Relaxed structures from a DFT study of Ta((CH3)3CNH2)(NH) adsorbed on N-terminated ε-TaN(10-11)

They can include metastable forms and reference structures, such as a clean host or a free molecule. Learned potentials proposed many of the starting structures, and made any amorphous part.

A slab (C4H12N50Ta49), relaxed in rev-vdW-DF2 with the first 56 atoms held:
115
Lattice="10.7408 0 0 0 10.4199 0 0 0 27.5" pbc="T T F"
N 3.712 1.023 6
N 9.083 3.628 6
N 3.712 6.233 6
N 9.083 8.838 6
Ta 5.541 0 6.553
Ta 0.17 2.605 6.553
Ta 5.541 5.21 6.553
Ta 0.17 7.815 6.553
Ta 2.224 0 6.961
N 7.594 0.559 6.961
Ta 7.594 2.605 6.961
N 2.224 3.164 6.961
Ta 2.224 5.21 6.961
N 7.594 5.769 6.961
Ta 7.594 7.815 6.961
N 2.224 8.374 6.961
Ta 9.648 0 7.369
Ta 4.277 2.605 7.369
Ta 9.648 5.21 7.369
Ta 4.277 7.815 7.369
N 0.735 1.023 7.922
N 6.106 3.628 7.922
N 0.735 6.233 7.922
N 6.106 8.838 7.922
N 5.292 1.023 8.447
N 10.662 3.628 8.447
N 5.292 6.233 8.447
N 10.662 8.838 8.447
Ta 7.12 0 9
Ta 1.75 2.605 9
Ta 7.12 5.21 9
Ta 1.75 7.815 9
Ta 3.803 0 9.408
N 9.174 0.559 9.408
Ta 9.174 2.605 9.408
N 3.803 3.164 9.408
Ta 3.803 5.21 9.408
N 9.174 5.769 9.408
Ta 9.174 7.815 9.408
N 3.803 8.374 9.408
Ta 0.486 0 9.816
Ta 5.857 2.605 9.816
Ta 0.486 5.21 9.816
Ta 5.857 7.815 9.816
N 2.315 1.023 10.369
N 7.685 3.628 10.369
N 2.315 6.233 10.369
N 7.685 8.838 10.369
N 6.872 1.023 10.894
N 1.501 3.628 10.894
N 6.872 6.233 10.894
N 1.501 8.838 10.894
Ta 8.7 0 11.447
Ta 3.33 2.605 11.447
Ta 8.7 5.21 11.447
Ta 3.33 7.815 11.447
N 5.375 3.153 11.85
N 0.022 5.775 11.825
N 0.012 0.552 11.86
Ta 0.029 2.591 11.873
Ta 5.383 5.198 11.852
Ta 0.016 7.814 11.859
N 5.384 8.362 11.86
Ta 5.394 10.399 11.852
Ta 7.432 2.595 12.27
Ta 2.077 5.192 12.268
Ta 7.434 7.821 12.265
Ta 2.067 10.415 12.272
N 3.907 1.014 12.79
N 9.254 3.622 12.783
N 3.903 6.239 12.783
N 9.266 8.845 12.803
N 8.397 6.217 13.324
N 3.04 8.808 13.34
N 8.426 1.018 13.364
N 3.056 3.576 13.388
Ta 10.268 5.25 13.841
Ta 10.34 0.024 13.949
Ta 4.99 2.593 13.921
Ta 4.977 7.804 13.939
N 1.611 5.781 14.244
N 1.638 0.57 14.335
Ta 1.502 2.567 14.296
N 7.009 3.168 14.345
Ta 6.868 5.183 14.267
Ta 1.493 7.825 14.321
N 7.001 8.393 14.322
Ta 6.873 10.41 14.275
Ta 3.73 0.011 14.59
Ta 9.106 2.691 14.6
Ta 9.098 7.837 14.594
Ta 3.731 5.187 14.715
N 5.379 0.97 15.166
N 5.403 6.168 15.167
N 10.726 8.827 15.203
N 0.052 3.703 15.315
Ta 1.006 5.346 16.138
N 2.808 4.559 16.459
H 0.252 7.759 17.141
H 3.231 4.073 17.254
H 8.737 6.283 17.504
N 0.598 6.94 17.68
H 1.524 7.229 18.027
H 8.837 7.929 18.195
H 10.354 4.484 18.267
C 8.992 6.86 18.41
C 10.434 6.595 18.841
C 10.65 5.107 19.136
H 8.294 6.569 19.208
H 0.962 4.896 19.386
H 10.697 8.523 19.811
H 10.028 4.774 19.98
C 0.068 7.455 20.048
H 1.11 7.272 20.356
H 10.158 7.224 20.904

A slab (C4H12N50Ta49), relaxed in rev-vdW-DF2 with the first 56 atoms held:
115
Lattice="10.7408 0 0 0 10.4199 0 0 0 27.5" pbc="T T F"
N 3.712 1.023 6
N 9.083 3.628 6
N 3.712 6.233 6
N 9.083 8.838 6
Ta 5.541 0 6.553
Ta 0.17 2.605 6.553
Ta 5.541 5.21 6.553
Ta 0.17 7.815 6.553
Ta 2.224 0 6.961
N 7.594 0.559 6.961
Ta 7.594 2.605 6.961
N 2.224 3.164 6.961
Ta 2.224 5.21 6.961
N 7.594 5.769 6.961
Ta 7.594 7.815 6.961
N 2.224 8.374 6.961
Ta 9.648 0 7.369
Ta 4.277 2.605 7.369
Ta 9.648 5.21 7.369
Ta 4.277 7.815 7.369
N 0.735 1.023 7.922
N 6.106 3.628 7.922
N 0.735 6.233 7.922
N 6.106 8.838 7.922
N 5.292 1.023 8.447
N 10.662 3.628 8.447
N 5.292 6.233 8.447
N 10.662 8.838 8.447
Ta 7.12 0 9
Ta 1.75 2.605 9
Ta 7.12 5.21 9
Ta 1.75 7.815 9
Ta 3.803 0 9.408
N 9.174 0.559 9.408
Ta 9.174 2.605 9.408
N 3.803 3.164 9.408
Ta 3.803 5.21 9.408
N 9.174 5.769 9.408
Ta 9.174 7.815 9.408
N 3.803 8.374 9.408
Ta 0.486 0 9.816
Ta 5.857 2.605 9.816
Ta 0.486 5.21 9.816
Ta 5.857 7.815 9.816
N 2.315 1.023 10.369
N 7.685 3.628 10.369
N 2.315 6.233 10.369
N 7.685 8.838 10.369
N 6.872 1.023 10.894
N 1.501 3.628 10.894
N 6.872 6.233 10.894
N 1.501 8.838 10.894
Ta 8.7 0 11.447
Ta 3.33 2.605 11.447
Ta 8.7 5.21 11.447
Ta 3.33 7.815 11.447
N 0.019 5.783 11.804
Ta 5.387 10.412 11.847
N 0.011 0.549 11.87
Ta 0.025 2.588 11.859
N 5.381 3.164 11.856
Ta 5.391 5.206 11.851
Ta 0.011 7.817 11.861
N 5.386 8.371 11.861
Ta 7.438 2.599 12.264
Ta 2.08 5.2 12.262
Ta 7.442 7.823 12.274
Ta 2.062 10.417 12.266
N 3.897 1.02 12.789
N 9.283 3.62 12.811
N 3.917 6.234 12.796
N 9.256 8.843 12.82
N 3.037 3.587 13.343
N 8.426 6.194 13.319
N 3.045 8.82 13.332
N 8.412 1.001 13.369
Ta 10.383 5.221 13.847
Ta 4.959 2.628 13.926
Ta 4.982 7.827 13.948
Ta 10.332 10.401 13.952
Ta 6.85 0.009 14.263
N 1.612 0.591 14.321
Ta 1.481 2.607 14.296
N 6.973 3.197 14.284
N 1.659 5.796 14.323
Ta 1.503 7.812 14.26
N 6.98 8.434 14.292
Ta 6.941 5.206 14.412
Ta 3.713 0.039 14.596
Ta 3.757 5.232 14.601
Ta 9.011 2.709 14.656
Ta 9.057 7.709 14.674
N 5.356 0.984 15.163
N 5.352 6.198 15.202
N 10.732 8.737 15.166
N 0.032 3.661 15.293
N 8.111 6.349 16.076
Ta 9.532 4.953 16.382
H 1.334 5.388 16.635
H 7.413 6.683 16.756
N 0.784 5.051 17.456
H 1.144 4.096 17.599
H 0.636 7.753 17.588
H 2.961 6.677 17.845
H 10.002 7.077 18.499
C 0.354 7.227 18.514
C 1.092 5.896 18.661
C 2.606 6.126 18.732
H 3.15 5.17 18.787
H 0.588 7.883 19.365
H 2.865 6.72 19.622
H 10.258 4.922 19.811
C 0.596 5.132 19.888
H 1.127 4.173 20.001
H 0.766 5.723 20.799

A slab (C4H12N50Ta49), relaxed in rev-vdW-DF2 with the first 56 atoms held:
115
Lattice="10.7408 0 0 0 10.4199 0 0 0 27.5" pbc="T T F"
N 3.712 1.023 6
N 9.083 3.628 6
N 3.712 6.233 6
N 9.083 8.838 6
Ta 5.541 0 6.553
Ta 0.17 2.605 6.553
Ta 5.541 5.21 6.553
Ta 0.17 7.815 6.553
Ta 2.224 0 6.961
N 7.594 0.559 6.961
Ta 7.594 2.605 6.961
N 2.224 3.164 6.961
Ta 2.224 5.21 6.961
N 7.594 5.769 6.961
Ta 7.594 7.815 6.961
N 2.224 8.374 6.961
Ta 9.648 0 7.369
Ta 4.277 2.605 7.369
Ta 9.648 5.21 7.369
Ta 4.277 7.815 7.369
N 0.735 1.023 7.922
N 6.106 3.628 7.922
N 0.735 6.233 7.922
N 6.106 8.838 7.922
N 5.292 1.023 8.447
N 10.662 3.628 8.447
N 5.292 6.233 8.447
N 10.662 8.838 8.447
Ta 7.12 0 9
Ta 1.75 2.605 9
Ta 7.12 5.21 9
Ta 1.75 7.815 9
Ta 3.803 0 9.408
N 9.174 0.559 9.408
Ta 9.174 2.605 9.408
N 3.803 3.164 9.408
Ta 3.803 5.21 9.408
N 9.174 5.769 9.408
Ta 9.174 7.815 9.408
N 3.803 8.374 9.408
Ta 0.486 0 9.816
Ta 5.857 2.605 9.816
Ta 0.486 5.21 9.816
Ta 5.857 7.815 9.816
N 2.315 1.023 10.369
N 7.685 3.628 10.369
N 2.315 6.233 10.369
N 7.685 8.838 10.369
N 6.872 1.023 10.894
N 1.501 3.628 10.894
N 6.872 6.233 10.894
N 1.501 8.838 10.894
Ta 8.7 0 11.447
Ta 3.33 2.605 11.447
Ta 8.7 5.21 11.447
Ta 3.33 7.815 11.447
N 5.378 3.154 11.845
Ta 5.385 5.198 11.849
N 0.02 5.772 11.845
Ta 5.394 10.398 11.849
N 0.015 0.56 11.86
Ta 0.02 2.603 11.858
Ta 0.022 7.807 11.86
N 5.382 8.36 11.859
Ta 7.429 2.597 12.261
Ta 2.079 5.195 12.276
Ta 7.434 7.822 12.268
Ta 2.071 10.418 12.268
N 3.912 1.01 12.787
N 9.256 3.628 12.788
N 3.9 6.229 12.803
N 9.273 8.84 12.808
N 8.419 1.009 13.339
N 8.395 6.223 13.333
N 3.032 8.806 13.338
N 3.068 3.586 13.354
Ta 10.351 0.033 13.941
Ta 4.984 2.591 13.914
Ta 10.259 5.257 13.886
Ta 4.988 7.807 13.937
N 1.655 0.591 14.332
Ta 1.521 2.606 14.294
N 6.99 3.16 14.337
Ta 6.859 5.184 14.261
N 1.597 5.783 14.278
Ta 1.488 7.83 14.3
N 7.005 8.409 14.32
Ta 6.871 10.418 14.276
Ta 3.726 0.021 14.592
Ta 9.066 2.652 14.582
Ta 9.1 7.856 14.608
Ta 3.691 5.201 14.716
N 5.419 6.184 15.149
N 5.374 0.967 15.166
N 0.002 8.836 15.163
N 10.696 3.649 15.262
Ta 1.28 4.912 16.186
N 3.015 5.552 16.737
H 3.838 5.802 17.286
H 9.154 4.805 17.474
H 0.649 2.797 17.82
H 8.95 3.103 17.988
N 0.843 3.759 18.136
C 9.161 4.127 18.343
H 1.735 3.716 18.644
H 0.081 6.298 18.659
H 8.342 4.423 19.014
C 10.494 4.186 19.089
C 0.066 5.618 19.527
H 10.282 2.203 19.974
H 1.045 5.678 20.026
H 10.04 5.974 20.231
C 10.481 3.238 20.292
H 0.704 3.26 20.824
H 9.695 3.53 21.003

A slab (C4H12N50Ta49), relaxed in rev-vdW-DF2 with the first 56 atoms held:
115
Lattice="10.7408 0 0 0 10.4199 0 0 0 27.5" pbc="T T F"
N 3.712 1.023 6
N 9.083 3.628 6
N 3.712 6.233 6
N 9.083 8.838 6
Ta 5.541 0 6.553
Ta 0.17 2.605 6.553
Ta 5.541 5.21 6.553
Ta 0.17 7.815 6.553
Ta 2.224 0 6.961
N 7.594 0.559 6.961
Ta 7.594 2.605 6.961
N 2.224 3.164 6.961
Ta 2.224 5.21 6.961
N 7.594 5.769 6.961
Ta 7.594 7.815 6.961
N 2.224 8.374 6.961
Ta 9.648 0 7.369
Ta 4.277 2.605 7.369
Ta 9.648 5.21 7.369
Ta 4.277 7.815 7.369
N 0.735 1.023 7.922
N 6.106 3.628 7.922
N 0.735 6.233 7.922
N 6.106 8.838 7.922
N 5.292 1.023 8.447
N 10.662 3.628 8.447
N 5.292 6.233 8.447
N 10.662 8.838 8.447
Ta 7.12 0 9
Ta 1.75 2.605 9
Ta 7.12 5.21 9
Ta 1.75 7.815 9
Ta 3.803 0 9.408
N 9.174 0.559 9.408
Ta 9.174 2.605 9.408
N 3.803 3.164 9.408
Ta 3.803 5.21 9.408
N 9.174 5.769 9.408
Ta 9.174 7.815 9.408
N 3.803 8.374 9.408
Ta 0.486 0 9.816
Ta 5.857 2.605 9.816
Ta 0.486 5.21 9.816
Ta 5.857 7.815 9.816
N 2.315 1.023 10.369
N 7.685 3.628 10.369
N 2.315 6.233 10.369
N 7.685 8.838 10.369
N 6.872 1.023 10.894
N 1.501 3.628 10.894
N 6.872 6.233 10.894
N 1.501 8.838 10.894
Ta 8.7 0 11.447
Ta 3.33 2.605 11.447
Ta 8.7 5.21 11.447
Ta 3.33 7.815 11.447
Ta 0.016 2.597 11.847
N 5.389 8.388 11.804
Ta 5.381 0.002 11.861
N 0.016 0.556 11.861
N 5.381 3.155 11.87
Ta 5.395 5.193 11.859
N 0.011 5.769 11.856
Ta 0.02 7.811 11.851
Ta 2.071 0.008 12.274
Ta 7.433 2.603 12.266
Ta 2.068 5.204 12.264
Ta 7.45 7.805 12.262
N 3.885 1.028 12.82
N 9.268 3.625 12.789
N 3.913 6.225 12.811
N 9.287 8.839 12.796
N 8.415 1.005 13.332
N 8.407 6.192 13.343
N 3.056 8.798 13.319
N 3.041 3.606 13.369
Ta 5.012 7.827 13.847
Ta 10.352 0.011 13.948
Ta 10.329 5.233 13.926
Ta 4.962 2.586 13.952
N 1.61 0.619 14.292
Ta 1.48 2.614 14.263
N 6.982 3.196 14.321
Ta 6.851 5.212 14.296
N 1.602 5.801 14.284
N 7.029 8.401 14.323
Ta 6.873 10.417 14.261
Ta 1.57 7.811 14.412
Ta 9.083 2.643 14.596
Ta 9.127 7.837 14.601
Ta 3.64 5.313 14.656
Ta 3.687 10.313 14.675
N 5.362 0.921 15.167
N 10.727 3.589 15.163
N 10.722 8.803 15.202
N 5.403 6.265 15.294
N 2.74 8.954 16.077
Ta 4.159 7.556 16.38
H 6.705 7.98 16.658
H 2.041 9.288 16.756
N 6.143 7.641 17.47
H 6.495 6.683 17.611
H 6.072 10.347 17.608
H 8.355 9.198 17.925
H 4.651 9.709 18.471
C 5.747 9.826 18.522
C 6.441 8.474 18.686
C 7.958 8.659 18.801
H 8.471 7.686 18.871
H 5.973 0.051 19.383
H 8.209 9.243 19.698
H 4.805 7.55 19.79
C 5.888 7.721 19.896
H 6.381 6.743 20.015
H 6.056 8.3 20.814

A slab (C4H12N50Ta49), relaxed in rev-vdW-DF2 with the first 56 atoms held:
115
Lattice="10.7408 0 0 0 10.4199 0 0 0 27.5" pbc="T T F"
N 3.712 1.023 6
N 9.083 3.628 6
N 3.712 6.233 6
N 9.083 8.838 6
Ta 5.541 0 6.553
Ta 0.17 2.605 6.553
Ta 5.541 5.21 6.553
Ta 0.17 7.815 6.553
Ta 2.224 0 6.961
N 7.594 0.559 6.961
Ta 7.594 2.605 6.961
N 2.224 3.164 6.961
Ta 2.224 5.21 6.961
N 7.594 5.769 6.961
Ta 7.594 7.815 6.961
N 2.224 8.374 6.961
Ta 9.648 0 7.369
Ta 4.277 2.605 7.369
Ta 9.648 5.21 7.369
Ta 4.277 7.815 7.369
N 0.735 1.023 7.922
N 6.106 3.628 7.922
N 0.735 6.233 7.922
N 6.106 8.838 7.922
N 5.292 1.023 8.447
N 10.662 3.628 8.447
N 5.292 6.233 8.447
N 10.662 8.838 8.447
Ta 7.12 0 9
Ta 1.75 2.605 9
Ta 7.12 5.21 9
Ta 1.75 7.815 9
Ta 3.803 0 9.408
N 9.174 0.559 9.408
Ta 9.174 2.605 9.408
N 3.803 3.164 9.408
Ta 3.803 5.21 9.408
N 9.174 5.769 9.408
Ta 9.174 7.815 9.408
N 3.803 8.374 9.408
Ta 0.486 0 9.816
Ta 5.857 2.605 9.816
Ta 0.486 5.21 9.816
Ta 5.857 7.815 9.816
N 2.315 1.023 10.369
N 7.685 3.628 10.369
N 2.315 6.233 10.369
N 7.685 8.838 10.369
N 6.872 1.023 10.894
N 1.501 3.628 10.894
N 6.872 6.233 10.894
N 1.501 8.838 10.894
Ta 8.7 0 11.447
Ta 3.33 2.605 11.447
Ta 8.7 5.21 11.447
Ta 3.33 7.815 11.447
Ta 0.024 2.583 11.849
N 0.007 5.759 11.845
Ta 0.014 7.803 11.849
N 5.391 8.377 11.845
N 0.011 0.545 11.859
N 5.386 3.165 11.86
Ta 5.391 5.209 11.859
Ta 5.393 10.411 11.86
Ta 2.064 0.007 12.268
Ta 7.442 2.603 12.268
Ta 2.058 5.202 12.261
Ta 7.45 7.8 12.276
N 3.902 1.025 12.808
N 9.282 3.615 12.787
N 3.885 6.233 12.788
N 9.271 8.834 12.802
N 8.402 0.991 13.338
N 3.049 3.614 13.339
N 3.025 8.829 13.333
N 8.438 6.191 13.355
Ta 4.98 2.638 13.941
Ta 10.355 5.196 13.914
Ta 4.888 7.861 13.886
Ta 10.359 10.412 13.937
Ta 6.858 0.016 14.3
N 1.635 0.594 14.32
Ta 1.501 2.603 14.276
N 7.026 3.197 14.333
Ta 6.891 5.212 14.297
N 1.619 5.764 14.338
Ta 1.489 7.789 14.26
N 6.968 8.389 14.278
Ta 3.73 0.041 14.607
Ta 9.096 2.627 14.592
Ta 3.695 5.258 14.582
Ta 9.062 7.807 14.715
N 0.05 8.789 15.149
N 5.372 1.021 15.163
N 0.004 3.573 15.166
N 5.324 6.254 15.269
Ta 6.648 7.521 16.183
N 8.389 8.154 16.732
H 9.209 8.398 17.288
H 3.777 7.462 17.47
H 6.004 5.47 17.907
H 3.569 5.79 18.07
N 6.202 6.445 18.175
C 3.783 6.829 18.373
H 5.448 9.011 18.575
H 7.097 6.424 18.681
H 2.966 7.162 19.029
C 5.119 6.923 19.112
C 5.436 8.375 19.475
H 6.418 8.458 19.966
H 4.907 4.989 20.098
H 4.673 8.766 20.164
C 5.109 6.039 20.361
H 6.074 6.086 20.888
H 4.326 6.368 21.06
